Relaxed structures from a DFT study of gaseous TiMeF2; name: difluoro(methyl)titanium

They can include metastable forms and fragments. An ion may have rearranged or come apart. Learned potentials proposed many of the starting structures.

The neutral form of TiMeF2 (1 C, 2 F, 3 H and 1 Ti atoms, doublet), relaxed in ωB97X-D3(BJ):
7
pbc="F F F"
Ti 0.792 -0.294 -0.748
C -0.696 0.25 0.604
H -0.694 -0.395 1.487
H -1.669 0.132 0.106
H -0.606 1.293 0.923
F 1.622 1.032 -1.607
F 1.25 -2.019 -0.766

The cation of TiMeF2 (1 C, 2 F, 3 H and 1 Ti atoms, charge +1, singlet), relaxed in ωB97X-D3(BJ):
7
pbc="F F F"
Ti 1.143 -0.139 -0.039
C -0.752 0.195 0.379
H -0.998 -0.463 1.224
H -1.387 -0.034 -0.482
H -0.827 1.259 0.642
F 1.564 0.971 -1.264
F 1.258 -1.789 -0.461

The anion of TiMeF2 (1 C, 2 F, 3 H and 1 Ti atoms, charge -1, triplet), relaxed in ωB97X-D3(BJ):
7
pbc="F F F"
Ti 0.759 -0.316 -0.918
C -0.603 0.25 0.731
H -0.315 -0.181 1.703
H -1.651 -0.039 0.55
H -0.596 1.344 0.857
F 1.64 1.125 -1.748
F 0.766 -2.184 -1.173
